Relaxed surfaces of YZr2Sc2N5 (C2/m)

Miller indices refer to the conventional cell with roughly a = 10.3 Å, b = 4.6 Å, c = 7.3 Å, beta = 135.0°. A slab's termination, or an adsorbate's site, needn't be the most stable one. Unless it was free, the lattice is the bulk crystal's, which may come from another functional.

A (010) slab (25 N, 10 Sc, 5 Y and 10 Zr atoms), relaxed in r2SCAN:
50
Lattice="7.2691 0 0 -0.0028 7.2958 0 0 0 24.5334" pbc="T T F"
Y 0 0 7.578
N 3.633 3.648 7.637
N 2.244 0.767 7.724
N 6.545 2.271 7.693
N 0.722 5.025 7.693
N 5.023 6.529 7.724
Sc 4.333 1.446 7.782
Zr 1.461 2.953 7.808
Zr 5.806 4.343 7.808
Sc 2.933 5.849 7.782
N 0 0 9.879
N 4.381 1.403 9.935
N 1.389 2.906 9.913
N 5.877 4.39 9.913
N 2.885 5.893 9.935
Zr 2.171 0.711 10.005
Sc 6.534 2.172 9.999
Y 3.633 3.648 10.007
Sc 0.732 5.124 9.999
Zr 5.095 6.585 10.005
Y 0 0 12.267
N 2.253 0.734 12.267
Sc 4.374 1.434 12.267
N 6.517 2.245 12.267
Zr 1.448 2.916 12.267
N 3.633 3.648 12.267
Zr 5.818 4.38 12.267
N 0.749 5.051 12.267
Sc 2.892 5.862 12.267
N 5.014 6.562 12.267
Zr 2.171 0.711 14.528
Sc 6.534 2.172 14.535
Y 3.633 3.648 14.527
Sc 0.732 5.124 14.535
Zr 5.095 6.585 14.528
N 4.381 1.403 14.598
N 1.389 2.906 14.62
N 5.877 4.39 14.62
N 2.885 5.893 14.598
N 0 0 14.655
Zr 1.461 2.953 16.725
Zr 5.806 4.343 16.725
N 2.244 0.767 16.81
Sc 4.333 1.446 16.751
N 6.545 2.271 16.841
N 0.722 5.025 16.841
Sc 2.933 5.849 16.751
N 5.023 6.529 16.81
N 3.633 3.648 16.896
Y 0 0 16.956

A (40-3) slab (25 N, 10 Sc, 5 Y and 10 Zr atoms), relaxed in r2SCAN:
50
Lattice="4.6167 0 0 -2.3084 11.5327 0 0 0 24.6343" pbc="T T F"
Y 0 9.228 7.613
N 0 2.314 7.692
N 2.308 0.082 7.754
N 2.308 4.599 7.79
N 0 6.811 7.764
Sc 2.308 6.839 7.837
N 2.308 9.218 7.793
Sc 0 0.037 7.851
Zr 2.308 2.289 7.86
Zr 0 4.606 7.877
N 2.308 6.895 9.93
N 2.308 2.299 9.964
N 0 4.656 9.982
N 0 9.219 9.984
Zr 2.308 9.217 10.01
Sc 0 11.467 10.031
N 2.308 11.458 9.984
Y 0 2.28 10.085
Sc 2.308 4.621 10.079
Zr 0 6.934 10.056
N 0 11.498 12.222
Zr 2.308 2.303 12.331
N 2.308 4.534 12.335
Sc 0 4.577 12.326
N 0 6.902 12.317
Y 2.308 6.902 12.317
Sc 0 9.228 12.308
N 2.308 9.271 12.299
Zr 2.308 11.502 12.303
N 0 2.307 12.412
Y 0 11.524 14.55
Sc 0 2.338 14.604
Zr 2.308 4.588 14.625
Zr 0 6.871 14.579
Sc 2.308 9.183 14.555
N 2.308 2.347 14.651
N 0 4.586 14.651
N 2.308 6.91 14.704
N 0 9.149 14.653
N 2.308 11.506 14.67
Sc 2.308 2.235 16.783
N 2.308 4.587 16.841
Sc 2.308 6.965 16.797
Zr 0 9.199 16.757
N 2.308 9.205 16.844
Zr 2.308 11.515 16.774
N 0 2.19 16.881
N 0 6.993 16.87
N 0 11.491 16.942
Y 0 4.576 17.022

A (201) slab (25 N, 10 Sc, 5 Y and 10 Zr atoms), relaxed in r2SCAN:
50
Lattice="4.6167 0 0 -2.3084 11.4964 0 0 0 24.6621" pbc="T T F"
Y 0 6.884 7.648
N 2.309 6.876 7.729
N 0 9.28 7.734
N 2.309 11.466 7.709
Sc 2.308 0.028 7.821
N 2.308 2.314 7.818
N -0.001 4.499 7.767
Zr 2.309 9.268 7.839
Sc 0 2.286 7.874
Zr 2.309 4.523 7.859
N 2.308 4.591 9.923
N 2.308 0.01 10.001
N 0 2.365 10.035
N 0 6.906 9.997
Sc 2.308 6.899 10.029
N 2.308 9.136 9.976
Zr 0 9.186 10.026
Y 0 0.014 10.097
Zr 2.308 2.277 10.088
Sc 0 4.609 10.051
N 0 9.199 12.249
N 0 4.603 12.331
Y 2.308 4.603 12.331
Zr 0 6.898 12.299
N 2.309 6.975 12.277
Sc 2.308 9.204 12.281
N 0 0.007 12.413
Sc 2.308 0.002 12.381
N 2.308 2.231 12.385
Zr 0 2.308 12.363
Zr 0 0.02 14.636
Sc 2.308 2.306 14.634
Sc 0 4.596 14.611
N 0 6.84 14.628
Zr 2.309 6.929 14.574
Y 0 9.192 14.565
N 2.308 0.07 14.687
N 0 2.299 14.665
N 2.308 4.615 14.739
N 2.308 9.196 14.661
Zr 2.308 4.683 16.804
Sc 0 6.92 16.789
N 2.309 6.892 16.844
Sc 2.309 9.177 16.841
Zr 0 11.434 16.824
N 2.308 2.33 16.933
N 0.001 4.707 16.895
N 2.309 11.422 16.928
Y 0 2.321 17.014
N 0 9.236 16.953
